Relaxed structures from a DFT study of the etch step (*O)2SiF2 + H2O(g) + H2O(g) → (*O)SiF2(OH) + *OH + H2O(g) (H2O breaking the Si-O back bond, with a second H2O as the proton's relay) on α-quartz SiO2(0001) with 9.7 geminal silanols per nm²

They can include metastable forms, forms that only their symmetry keeps from distorting, and reference structures, such as a clean host or a free molecule. Many lattices were held, and may come from another functional. Learned potentials proposed many of the starting structures, and made any amorphous part.

A slab (2 F, 28 H, 83 O and 35 Si atoms), relaxed in r2SCAN+rVV10 with the first 56 atoms held:
148
Lattice="12.8783 0 0 -6.4392 11.153 0 0 0 25" pbc="T T F"
O 4.898 0.035 6
H 0.004 0.703 6.009
O 0.299 1.628 6
H 8.283 2.296 6.009
O 8.578 3.221 6
H 3.683 3.89 6.009
O 3.978 4.815 6
H -0.916 5.483 6.009
O -0.621 6.408 6
H 7.363 7.076 6.009
O 7.658 8.001 6
H 2.764 8.669 6.009
O 3.058 9.595 6
H -1.836 10.263 6.009
H 6.634 0.006 6.192
H 2.035 1.599 6.192
H 10.314 3.192 6.192
H 5.714 4.786 6.192
H 1.115 6.379 6.192
H -3.484 7.972 6.192
H 4.794 9.565 6.192
O 7.541 0.274 6.441
O 2.942 1.867 6.441
O -1.658 3.46 6.441
O 6.621 5.053 6.441
O 2.022 6.647 6.441
O -2.578 8.24 6.441
O 5.701 9.833 6.441
Si 4.106 0.968 7.098
Si -0.493 2.562 7.098
Si 7.786 4.155 7.098
Si 3.187 5.748 7.098
Si -1.413 7.341 7.098
Si 6.866 8.935 7.098
Si 2.267 10.528 7.098
O 9.677 0.513 7.697
O 5.077 2.107 7.697
O 0.478 3.7 7.697
O 8.757 5.293 7.697
O 4.157 6.887 7.697
O -0.442 8.48 7.697
O -5.042 10.073 7.697
O -0.869 1.538 8.291
O 7.41 3.131 8.291
O 2.81 4.724 8.291
O -1.789 6.317 8.291
O 6.49 7.911 8.291
O 1.891 9.504 8.291
O -2.709 11.097 8.291
Si 10.744 0.739 8.89
Si 6.144 2.333 8.89
Si 1.545 3.926 8.89
Si -3.054 5.519 8.89
Si 5.225 7.113 8.89
Si 0.625 8.706 8.89
Si -3.974 10.299 8.89
O 6.631 0.909 9.468
O 2.039 2.524 9.526
O 10.299 4.105 9.493
O 5.704 5.696 9.49
O 1.119 7.293 9.485
O -3.48 8.887 9.483
O 4.783 10.469 9.475
O 10.051 1.576 10.086
O 5.477 3.161 10.104
O 0.854 4.768 10.084
O 9.144 6.379 10.097
O 4.486 7.931 10.064
O -0.063 9.536 10.093
O -4.661 11.138 10.084
Si 1.736 1.465 10.717
Si 10.002 3.067 10.696
Si 5.423 4.659 10.697
Si 0.839 6.259 10.694
Si -3.759 7.878 10.713
Si 4.426 9.425 10.658
Si -0.12 11.037 10.677
O 4.848 0.114 11.296
O 0.258 1.694 11.329
O 8.543 3.296 11.348
O 2.949 9.687 11.255
O 3.959 4.84 11.353
O -0.607 6.495 11.369
O 7.692 8.182 11.41
O -1.758 3.29 11.843
O 6.549 4.911 11.83
O 1.973 6.468 11.83
O -2.61 8.1 11.831
O 5.492 9.59 11.845
O 7.409 0.123 11.85
O 2.83 1.645 11.904
Si 2.316 10.605 12.428
Si 4.157 0.944 12.494
Si -0.447 2.597 12.467
Si 7.846 4.214 12.484
Si 3.264 5.762 12.485
Si -1.309 7.42 12.491
Si 6.858 9.043 12.5
O 9.819 0.565 12.904
O 0.604 3.71 12.976
O 8.91 5.302 13.018
O 4.341 6.834 13.008
O -0.256 8.513 13.043
O -5.141 10.306 12.997
O 5.185 2.051 13.067
O 1.971 9.725 13.741
H -5.59 10.827 13.677
O -2.609 11.089 13.714
O -0.852 1.717 13.764
O 7.394 3.339 13.761
O 2.813 4.887 13.774
O -1.753 6.548 13.777
O 6.486 8.139 13.787
Si 10.726 0.853 14.226
Si 6.175 2.426 14.296
Si 1.527 4.046 14.26
Si -3.031 5.694 14.281
Si 5.264 7.213 14.289
Si 0.763 8.8 14.274
O 1.513 7.494 14.873
O 4.943 10.711 14.906
O 6.976 1.19 14.972
O 2.209 2.754 14.984
O -2.331 4.45 15.044
O 6.052 5.977 14.982
H 1.066 6.655 15.113
H 4.524 9.856 15.115
H 8.881 1.601 15.243
O 9.836 1.805 15.218
H 10.158 3.556 15.162
H 5.651 5.116 15.212
O 8.982 6.692 15.249
Si -3.063 10.702 15.189
H 6.584 0.349 15.275
O 5.311 3.338 15.347
H -0.337 4.795 15.262
O 0.627 4.948 15.287
H 8.021 6.532 15.266
H 3.364 7.838 15.275
O 4.315 8.058 15.317
H 1.653 2.101 15.422
H 4.369 3.121 15.422
H -3.32 8.374 15.418
O -0.015 9.66 15.424
F -4.559 11.144 15.495
O -2.78 9.179 15.586
H -0.867 9.296 15.723
F 4.247 0.426 16.182

A slab (2 F, 28 H, 83 O and 35 Si atoms), relaxed in r2SCAN+rVV10 with the first 56 atoms held:
148
Lattice="12.8783 0 0 -6.4392 11.153 0 0 0 25" pbc="T T F"
O 4.898 0.035 6
H 0.004 0.703 6.009
O 0.299 1.628 6
H 8.283 2.296 6.009
O 8.578 3.221 6
H 3.683 3.89 6.009
O 3.978 4.815 6
H -0.916 5.483 6.009
O -0.621 6.408 6
H 7.363 7.076 6.009
O 7.658 8.001 6
H 2.764 8.669 6.009
O 3.058 9.595 6
H -1.836 10.263 6.009
H 6.634 0.006 6.192
H 2.035 1.599 6.192
H 10.314 3.192 6.192
H 5.714 4.786 6.192
H 1.115 6.379 6.192
H -3.484 7.972 6.192
H 4.794 9.565 6.192
O 7.541 0.274 6.441
O 2.942 1.867 6.441
O -1.658 3.46 6.441
O 6.621 5.053 6.441
O 2.022 6.647 6.441
O -2.578 8.24 6.441
O 5.701 9.833 6.441
Si 4.106 0.968 7.098
Si -0.493 2.562 7.098
Si 7.786 4.155 7.098
Si 3.187 5.748 7.098
Si -1.413 7.341 7.098
Si 6.866 8.935 7.098
Si 2.267 10.528 7.098
O 9.677 0.513 7.697
O 5.077 2.107 7.697
O 0.478 3.7 7.697
O 8.757 5.293 7.697
O 4.157 6.887 7.697
O -0.442 8.48 7.697
O -5.042 10.073 7.697
O -0.869 1.538 8.291
O 7.41 3.131 8.291
O 2.81 4.724 8.291
O -1.789 6.317 8.291
O 6.49 7.911 8.291
O 1.891 9.504 8.291
O -2.709 11.097 8.291
Si 10.744 0.739 8.89
Si 6.144 2.333 8.89
Si 1.545 3.926 8.89
Si -3.054 5.519 8.89
Si 5.225 7.113 8.89
Si 0.625 8.706 8.89
Si -3.974 10.299 8.89
O 6.617 0.911 9.487
O 2.047 2.522 9.514
O 10.299 4.107 9.501
O 5.704 5.694 9.48
O 1.1 7.29 9.494
O -3.478 8.887 9.477
O 4.799 10.47 9.467
O 10.053 1.57 10.088
O 5.474 3.165 10.098
O 0.867 4.768 10.095
O 9.135 6.384 10.091
O 4.492 7.929 10.066
O -0.068 9.535 10.092
O -4.656 11.14 10.085
Si 4.439 9.427 10.649
Si 1.744 1.47 10.709
Si 10 3.06 10.697
Si 5.429 4.661 10.691
Si 0.851 6.259 10.713
Si -3.737 7.883 10.716
Si -0.134 11.029 10.69
O 2.952 9.696 11.217
O 4.836 0.09 11.325
O 0.262 1.705 11.311
O 8.533 3.268 11.337
O 3.974 4.843 11.363
O -0.568 6.469 11.446
O 7.742 8.226 11.452
O -1.764 3.278 11.85
O 6.567 4.924 11.809
O 2.01 6.494 11.819
O -2.555 8.088 11.793
O 5.494 9.584 11.845
O 7.397 0.097 11.865
O 2.836 1.661 11.895
Si 2.317 10.581 12.411
Si 4.164 0.973 12.5
Si -0.447 2.588 12.462
Si 7.857 4.216 12.461
Si 3.286 5.777 12.487
Si -1.313 7.402 12.54
Si 6.876 9.085 12.515
O 9.805 0.549 12.898
O 5.227 2.084 13.002
O 0.608 3.685 12.992
O 8.955 5.281 12.967
O 4.369 6.84 13.015
O -5.211 10.428 12.981
O -0.287 8.506 13.126
H -5.796 11.036 13.459
O -0.838 1.655 13.731
O 2.01 9.655 13.7
O 3.849 0.071 13.801
O 7.4 3.383 13.765
O 2.81 4.912 13.773
O -1.788 6.535 13.818
O 6.508 8.169 13.798
Si 10.728 0.815 14.212
Si 6.179 2.45 14.264
Si 1.542 4.043 14.261
Si -3.011 5.583 14.275
Si 5.299 7.224 14.29
Si 0.785 8.798 14.303
O -3.469 8.87 14.556
O -2.22 4.323 14.917
O 4.942 10.671 14.881
O 6.982 1.232 14.959
O 2.269 2.771 14.972
O 6.083 5.972 14.967
O 1.486 7.497 14.959
Si -3.317 10.395 14.952
H 10.247 3.455 15.126
H 1.044 6.64 15.143
H -3.734 8.088 15.083
H 4.528 9.817 15.111
H 6.655 0.335 15.181
H 8.889 1.599 15.219
O 9.853 1.764 15.22
H -0.329 4.756 15.249
H 5.662 5.115 15.181
H 1.765 2.038 15.344
H 4.319 3.16 15.294
O 5.274 3.335 15.305
O 0.633 4.933 15.289
H 7.965 6.203 15.293
H 3.4 7.808 15.313
O 4.347 8.043 15.337
O 8.928 6.372 15.357
O 0.123 9.786 15.427
F 1.828 0.002 15.48
H -0.7 9.578 15.884
F -2.365 10.494 16.237

A slab (2 F, 28 H, 83 O and 35 Si atoms), relaxed in r2SCAN+rVV10 with the first 56 atoms held:
148
Lattice="12.8783 0 0 -6.4392 11.153 0 0 0 25" pbc="T T F"
O 4.898 0.035 6
H 0.004 0.703 6.009
O 0.299 1.628 6
H 8.283 2.296 6.009
O 8.578 3.221 6
H 3.683 3.89 6.009
O 3.978 4.815 6
H -0.916 5.483 6.009
O -0.621 6.408 6
H 7.363 7.076 6.009
O 7.658 8.001 6
H 2.764 8.669 6.009
O 3.058 9.595 6
H -1.836 10.263 6.009
H 6.634 0.006 6.192
H 2.035 1.599 6.192
H 10.314 3.192 6.192
H 5.714 4.786 6.192
H 1.115 6.379 6.192
H -3.484 7.972 6.192
H 4.794 9.565 6.192
O 7.541 0.274 6.441
O 2.942 1.867 6.441
O -1.658 3.46 6.441
O 6.621 5.053 6.441
O 2.022 6.647 6.441
O -2.578 8.24 6.441
O 5.701 9.833 6.441
Si 4.106 0.968 7.098
Si -0.493 2.562 7.098
Si 7.786 4.155 7.098
Si 3.187 5.748 7.098
Si -1.413 7.341 7.098
Si 6.866 8.935 7.098
Si 2.267 10.528 7.098
O 9.677 0.513 7.697
O 5.077 2.107 7.697
O 0.478 3.7 7.697
O 8.757 5.293 7.697
O 4.157 6.887 7.697
O -0.442 8.48 7.697
O -5.042 10.073 7.697
O -0.869 1.538 8.291
O 7.41 3.131 8.291
O 2.81 4.724 8.291
O -1.789 6.317 8.291
O 6.49 7.911 8.291
O 1.891 9.504 8.291
O -2.709 11.097 8.291
Si 10.744 0.739 8.89
Si 6.144 2.333 8.89
Si 1.545 3.926 8.89
Si -3.054 5.519 8.89
Si 5.225 7.113 8.89
Si 0.625 8.706 8.89
Si -3.974 10.299 8.89
O 6.629 0.908 9.467
O 2.038 2.527 9.529
O 10.298 4.101 9.487
O 5.699 5.693 9.487
O 1.124 7.296 9.485
O -3.501 8.882 9.492
O 4.789 10.469 9.466
O 10.05 1.574 10.087
O 5.478 3.158 10.108
O 0.845 4.774 10.078
O 9.15 6.361 10.102
O 4.502 7.937 10.072
O -0.063 9.539 10.094
O -4.65 11.143 10.086
Si 1.733 1.47 10.721
Si 10.007 3.067 10.697
Si 5.421 4.66 10.698
Si 0.831 6.263 10.692
Si -3.791 7.856 10.708
Si 4.445 9.435 10.66
Si -0.105 11.039 10.682
O 4.868 0.122 11.32
O 0.259 1.687 11.338
O -0.621 6.529 11.349
O 2.97 9.695 11.262
O 8.552 3.302 11.356
O 3.957 4.84 11.356
O 7.638 8.087 11.381
O 7.429 0.132 11.844
O -1.748 3.29 11.835
O 6.55 4.91 11.828
O 1.961 6.461 11.834
O -2.654 8.113 11.844
O 5.521 9.628 11.836
O 2.845 1.652 11.895
Si 2.332 10.612 12.434
Si 4.162 0.957 12.504
Si -0.447 2.589 12.478
Si 7.847 4.219 12.489
Si 3.258 5.763 12.489
Si -1.328 7.441 12.48
Si 6.869 9.024 12.472
O 9.827 0.568 12.924
H -4.133 10.174 12.87
O -5.091 10.271 12.908
O 0.609 3.71 12.964
O 8.903 5.311 13.031
O 4.335 6.839 13.001
O -0.289 8.547 13.032
O 5.171 2.025 13.149
O 1.964 9.719 13.73
O -2.693 11.046 13.675
O -0.869 1.744 13.787
O 7.385 3.346 13.763
O 2.812 4.889 13.78
O -1.752 6.559 13.764
O 6.471 8.166 13.78
Si 10.709 0.892 14.259
Si 6.188 2.439 14.345
Si 1.523 4.041 14.255
Si -3.036 5.723 14.287
Si 5.254 7.234 14.283
Si 0.747 8.808 14.26
O 1.479 7.489 14.847
O 7.003 1.216 15.022
O 2.194 2.742 14.973
O 6.053 6.008 14.979
O 4.834 10.773 15.038
O -2.356 4.497 15.087
H 1.034 6.647 15.084
H 4.454 9.883 15.143
O 9.815 1.908 15.187
H 10.15 3.587 15.165
H 5.656 5.15 15.227
O -3.893 6.765 15.222
Si -3.059 10.741 15.213
H 6.623 0.366 15.314
H 8.87 1.676 15.261
H 1.628 2.034 15.304
H -0.339 4.789 15.269
O 0.623 4.951 15.275
H 8.025 6.604 15.255
H 3.344 7.842 15.257
O 4.292 8.071 15.304
O 5.333 3.366 15.388
O -0.011 9.68 15.416
H 4.395 3.141 15.48
H -3.3 8.415 15.464
F 1.91 0.031 15.57
O -2.757 9.224 15.618
H -0.859 9.322 15.73
F 4.324 0.498 16.099

A slab (2 F, 28 H, 83 O and 35 Si atoms), relaxed in r2SCAN+rVV10 with the first 56 atoms held:
148
Lattice="12.8783 0 0 -6.4392 11.153 0 0 0 25" pbc="T T F"
O 4.898 0.035 6
H 0.004 0.703 6.009
O 0.299 1.628 6
H 8.283 2.296 6.009
O 8.578 3.221 6
H 3.683 3.89 6.009
O 3.978 4.815 6
H -0.916 5.483 6.009
O -0.621 6.408 6
H 7.363 7.076 6.009
O 7.658 8.001 6
H 2.764 8.669 6.009
O 3.058 9.595 6
H -1.836 10.263 6.009
H 6.634 0.006 6.192
H 2.035 1.599 6.192
H 10.314 3.192 6.192
H 5.714 4.786 6.192
H 1.115 6.379 6.192
H -3.484 7.972 6.192
H 4.794 9.565 6.192
O 7.541 0.274 6.441
O 2.942 1.867 6.441
O -1.658 3.46 6.441
O 6.621 5.053 6.441
O 2.022 6.647 6.441
O -2.578 8.24 6.441
O 5.701 9.833 6.441
Si 4.106 0.968 7.098
Si -0.493 2.562 7.098
Si 7.786 4.155 7.098
Si 3.187 5.748 7.098
Si -1.413 7.341 7.098
Si 6.866 8.935 7.098
Si 2.267 10.528 7.098
O 9.677 0.513 7.697
O 5.077 2.107 7.697
O 0.478 3.7 7.697
O 8.757 5.293 7.697
O 4.157 6.887 7.697
O -0.442 8.48 7.697
O -5.042 10.073 7.697
O -0.869 1.538 8.291
O 7.41 3.131 8.291
O 2.81 4.724 8.291
O -1.789 6.317 8.291
O 6.49 7.911 8.291
O 1.891 9.504 8.291
O -2.709 11.097 8.291
Si 10.744 0.739 8.89
Si 6.144 2.333 8.89
Si 1.545 3.926 8.89
Si -3.054 5.519 8.89
Si 5.225 7.113 8.89
Si 0.625 8.706 8.89
Si -3.974 10.299 8.89
O 6.636 0.912 9.47
O 2.045 2.522 9.51
O 10.303 4.101 9.484
O 5.704 5.692 9.48
O 1.083 7.287 9.495
O -3.499 8.878 9.481
O 4.783 10.467 9.471
O 10.057 1.571 10.09
O 5.472 3.16 10.104
O 0.845 4.767 10.086
O 9.15 6.359 10.1
O 4.508 7.936 10.076
O -0.053 9.545 10.096
O -4.637 11.137 10.1
Si 1.748 1.477 10.711
Si 10.019 3.066 10.695
Si 5.428 4.662 10.694
Si 0.809 6.256 10.71
Si -3.776 7.854 10.701
Si 4.454 9.432 10.669
Si -0.09 11.043 10.685
O 4.885 0.124 11.328
O 0.277 1.692 11.331
O 8.559 3.284 11.348
O 2.984 9.676 11.29
O 3.967 4.86 11.354
O -0.629 6.489 11.417
O 7.653 8.092 11.373
O 7.452 0.134 11.842
O -1.726 3.289 11.825
O 6.563 4.908 11.818
O 1.962 6.481 11.822
O -2.64 8.122 11.828
O 5.546 9.628 11.832
O 2.864 1.674 11.877
Si 4.188 0.994 12.49
Si -0.421 2.603 12.471
Si 7.869 4.225 12.472
Si 3.266 5.796 12.474
Si -1.356 7.425 12.526
Si 6.878 8.998 12.476
Si 2.338 10.599 12.452
H -4.115 10.136 12.825
O 9.85 0.535 12.952
O 0.655 3.701 12.962
O 8.947 5.309 12.975
O 4.331 6.887 12.981
O -5.065 10.225 12.968
O 5.208 2.071 13.102
O -0.303 8.53 13.062
O -2.675 11.12 13.689
O -0.828 1.732 13.768
O 7.418 3.369 13.766
O 2.826 4.945 13.777
O -1.842 6.617 13.833
O 6.486 8.139 13.781
O 1.94 9.722 13.751
Si 10.79 0.833 14.25
Si 6.206 2.466 14.325
Si 1.553 4.074 14.257
Si -3.017 5.593 14.299
Si 5.254 7.224 14.279
Si 0.719 8.819 14.29
O -2.124 4.332 14.817
O 1.432 7.525 14.941
O 5.061 10.699 14.906
O 6.999 1.23 15.004
O 2.268 2.823 15.001
O 6.007 5.968 14.957
H -5.447 10.984 15.011
H 10.344 3.497 15.123
H 1.007 6.655 15.114
H 4.631 9.853 15.139
H -0.345 4.78 15.192
O 0.615 4.978 15.245
H 5.603 5.107 15.192
Si -3.206 10.943 15.198
H 6.602 0.385 15.289
H 8.946 1.575 15.29
O 9.907 1.742 15.285
H 1.76 2.061 15.33
H 7.971 6.211 15.328
H 3.371 7.876 15.292
O 4.322 8.087 15.31
H 4.383 3.152 15.432
O 5.324 3.376 15.359
O -0.048 9.742 15.411
O 1.719 0.221 15.525
O 8.932 6.196 15.466
F -2.924 9.437 15.586
H -0.81 9.353 15.854
F 4.144 0.673 16.139

A slab (2 F, 28 H, 83 O and 35 Si atoms), relaxed in r2SCAN+rVV10 with the first 56 atoms held:
148
Lattice="12.8783 0 0 -6.4392 11.153 0 0 0 25" pbc="T T F"
O 4.898 0.035 6
H 0.004 0.703 6.009
O 0.299 1.628 6
H 8.283 2.296 6.009
O 8.578 3.222 6
H 3.683 3.89 6.009
O 3.978 4.815 6
H -0.916 5.483 6.009
O -0.621 6.408 6
H 7.363 7.076 6.009
O 7.658 8.001 6
H 2.764 8.669 6.009
O 3.058 9.595 6
H -1.836 10.263 6.009
H 6.634 0.006 6.192
H 2.035 1.599 6.192
H 10.314 3.192 6.192
H 5.714 4.786 6.192
H 1.115 6.379 6.192
H -3.484 7.972 6.192
H 4.794 9.565 6.192
O 7.541 0.274 6.441
O 2.942 1.867 6.441
O -1.658 3.46 6.441
O 6.621 5.054 6.441
O 2.022 6.647 6.441
O -2.578 8.24 6.441
O 5.701 9.833 6.441
Si 4.106 0.968 7.098
Si -0.493 2.562 7.098
Si 7.786 4.155 7.098
Si 3.186 5.748 7.098
Si -1.413 7.342 7.098
Si 6.866 8.935 7.098
Si 2.267 10.528 7.098
O 9.677 0.514 7.697
O 5.077 2.107 7.697
O 0.478 3.7 7.697
O 8.757 5.293 7.697
O 4.157 6.887 7.697
O -0.442 8.48 7.697
O -5.042 10.073 7.697
O -0.869 1.538 8.291
O 7.41 3.131 8.291
O 2.81 4.724 8.291
O -1.789 6.317 8.291
O 6.49 7.911 8.291
O 1.891 9.504 8.291
O -2.709 11.097 8.291
Si 10.744 0.739 8.89
Si 6.144 2.333 8.89
Si 1.545 3.926 8.89
Si -3.054 5.519 8.89
Si 5.224 7.113 8.89
Si 0.625 8.706 8.89
Si -3.974 10.299 8.89
O 6.617 0.914 9.493
O 2.039 2.523 9.512
O 10.3 4.099 9.483
O 5.709 5.697 9.481
O 1.084 7.286 9.498
O -3.491 8.885 9.486
O 4.787 10.465 9.464
O 10.063 1.568 10.096
O 5.474 3.169 10.098
O 0.859 4.765 10.094
O 9.148 6.371 10.097
O 4.493 7.928 10.07
O -0.049 9.541 10.098
O -4.65 11.145 10.086
Si 1.776 1.475 10.708
Si 10.026 3.065 10.694
Si 5.444 4.666 10.697
Si 0.834 6.256 10.72
Si -3.746 7.866 10.717
Si 4.44 9.425 10.652
Si -0.104 11.033 10.704
O 2.97 9.679 11.261
O 4.872 0.071 11.36
O 0.316 1.644 11.396
O 8.579 3.278 11.37
O 3.992 4.86 11.375
O 7.703 8.138 11.423
O -0.588 6.469 11.455
O -1.695 3.29 11.801
O 6.593 4.922 11.804
O 1.998 6.485 11.819
O -2.584 8.098 11.813
O 5.527 9.608 11.82
O 7.447 0.122 11.858
O 2.883 1.668 11.873
Si 2.337 10.58 12.447
Si 4.183 0.961 12.519
Si -0.41 2.615 12.482
Si 7.883 4.232 12.481
Si 3.29 5.796 12.49
Si 6.877 9.033 12.484
Si -1.332 7.408 12.551
H 0.795 0.015 12.777
O -5.15 10.352 12.936
O 9.865 0.505 12.95
O 5.247 2.054 13.041
O 0.67 3.699 12.978
O 8.966 5.31 12.986
O 4.352 6.891 13.002
O -0.296 8.519 13.109
O 1.977 9.681 13.738
O 3.78 0.057 13.791
O -0.825 1.714 13.76
O 7.412 3.388 13.771
O 2.841 4.942 13.79
O 6.511 8.166 13.79
O -1.822 6.592 13.851
Si 10.786 0.823 14.252
Si 6.202 2.456 14.293
Si 1.582 4.053 14.274
Si -2.988 5.558 14.31
Si 5.284 7.24 14.287
Si 0.743 8.815 14.317
F -3.707 8.961 14.645
O -2.083 4.286 14.787
Si -3.529 10.499 14.932
O 5.097 10.712 14.923
O 7.009 1.242 14.993
O 2.309 2.785 14.979
O 6.026 5.98 14.971
O 1.451 7.524 14.98
H 10.371 3.475 15.132
H 4.681 9.852 15.149
H 6.659 0.353 15.218
H -0.31 4.747 15.22
H 5.615 5.119 15.184
H 1.027 6.655 15.155
H -5.728 10.988 15.225
H 8.927 1.571 15.267
O 9.894 1.716 15.284
H 1.841 1.98 15.268
H 4.328 3.151 15.307
O 5.282 3.34 15.319
O 0.651 4.943 15.277
H 3.412 7.902 15.32
O 4.361 8.12 15.316
H 8.021 6.19 15.364
O 0.041 9.799 15.419
O 1.604 0.136 15.471
O 8.972 6.078 15.522
H -0.806 9.597 15.834
F -2.544 10.505 16.19

A slab (2 F, 28 H, 83 O and 35 Si atoms), relaxed in r2SCAN+rVV10 with the first 56 atoms held:
148
Lattice="12.8783 0 0 -6.4392 11.153 0 0 0 25" pbc="T T F"
O 4.898 0.035 6
H 0.004 0.703 6.009
O 0.299 1.628 6
H 8.283 2.296 6.009
O 8.578 3.221 6
H 3.683 3.89 6.009
O 3.978 4.815 6
H -0.916 5.483 6.009
O -0.621 6.408 6
H 7.363 7.076 6.009
O 7.658 8.001 6
H 2.764 8.669 6.009
O 3.058 9.595 6
H -1.836 10.263 6.009
H 6.634 0.006 6.192
H 2.035 1.599 6.192
H 10.314 3.192 6.192
H 5.714 4.786 6.192
H 1.115 6.379 6.192
H -3.484 7.972 6.192
H 4.794 9.565 6.192
O 7.541 0.274 6.441
O 2.942 1.867 6.441
O -1.658 3.46 6.441
O 6.621 5.053 6.441
O 2.022 6.647 6.441
O -2.578 8.24 6.441
O 5.701 9.833 6.441
Si 4.106 0.968 7.098
Si -0.493 2.562 7.098
Si 7.786 4.155 7.098
Si 3.187 5.748 7.098
Si -1.413 7.341 7.098
Si 6.866 8.935 7.098
Si 2.267 10.528 7.098
O 9.677 0.513 7.697
O 5.077 2.107 7.697
O 0.478 3.7 7.697
O 8.757 5.293 7.697
O 4.157 6.887 7.697
O -0.442 8.48 7.697
O -5.042 10.073 7.697
O -0.869 1.538 8.291
O 7.41 3.131 8.291
O 2.81 4.724 8.291
O -1.789 6.317 8.291
O 6.49 7.911 8.291
O 1.891 9.504 8.291
O -2.709 11.097 8.291
Si 10.744 0.739 8.89
Si 6.144 2.333 8.89
Si 1.545 3.926 8.89
Si -3.054 5.519 8.89
Si 5.225 7.113 8.89
Si 0.625 8.706 8.89
Si -3.974 10.299 8.89
O 6.621 0.912 9.48
O 2.021 2.505 9.486
O 10.292 4.106 9.501
O 5.69 5.688 9.479
O 1.097 7.288 9.498
O -3.461 8.882 9.452
O 4.794 10.485 9.507
O 10.031 1.573 10.075
O 5.462 3.166 10.089
O 0.841 4.75 10.082
O 9.135 6.38 10.087
O 4.567 7.952 10.105
O -0.067 9.538 10.088
O -4.636 11.124 10.114
Si 1.748 1.474 10.701
Si 9.99 3.058 10.695
Si 5.408 4.658 10.692
Si 0.792 6.239 10.691
Si -3.747 7.882 10.687
Si 4.512 9.446 10.715
Si -0.096 11.031 10.689
O 3.936 4.843 11.334
O -0.668 6.442 11.347
O 4.889 0.096 11.363
O 0.282 1.666 11.353
O 8.531 3.288 11.353
O 7.713 8.224 11.37
O 3.043 9.641 11.357
O 7.474 0.101 11.818
O 2.88 1.719 11.834
O -1.759 3.253 11.833
O 6.54 4.921 11.82
O 1.905 6.429 11.846
O -2.614 8.102 11.815
O 5.625 9.682 11.871
Si 4.232 1.091 12.448
Si -0.452 2.571 12.477
Si 7.849 4.242 12.469
Si 3.208 5.729 12.474
Si -1.332 7.394 12.473
Si 2.34 10.579 12.474
Si 6.897 8.961 12.551
O 5.302 2.245 12.854
O 9.832 0.542 12.957
O 0.587 3.702 12.968
O 8.937 5.331 12.954
O 4.232 6.824 13.023
O -0.238 8.467 12.965
O -5.08 10.002 13.428
O 6.463 7.881 13.654
O 3.918 0.293 13.832
O -0.852 1.716 13.787
O 7.427 3.431 13.805
O 2.795 4.842 13.767
O -1.78 6.568 13.792
O 1.914 9.732 13.785
Si 6.187 2.471 14.204
Si -2.998 5.603 14.246
Si 10.751 0.833 14.269
Si 1.497 4.028 14.261
Si 5.195 7.127 14.29
Si 0.654 8.84 14.267
H 3.353 0.807 14.428
O 6.938 1.185 14.83
O -2.218 4.329 14.866
O 2.188 2.726 14.97
O 5.906 5.885 15.038
O 1.376 7.587 14.998
Si -4.602 9.826 14.966
O 4.963 10.709 14.972
H 6.509 0.332 15.056
H 10.241 3.466 15.09
H 8.896 1.601 15.248
H -0.362 4.742 15.248
H 5.506 5.017 15.239
H 0.946 6.732 15.194
O -3.197 9.052 15.168
H -1.245 9.614 15.193
H 4.572 9.835 15.169
O 9.852 1.788 15.259
H 4.285 3.092 15.258
O 5.24 3.257 15.29
O 0.6 4.917 15.294
H 3.363 7.918 15.268
O 4.324 8.081 15.294
O -0.28 9.749 15.255
H 1.633 2.09 15.436
H 8.031 6.279 15.35
O 8.995 6.412 15.359
H -3.34 8.105 15.389
F 1.949 0.13 15.601
F 7.213 9.109 15.885
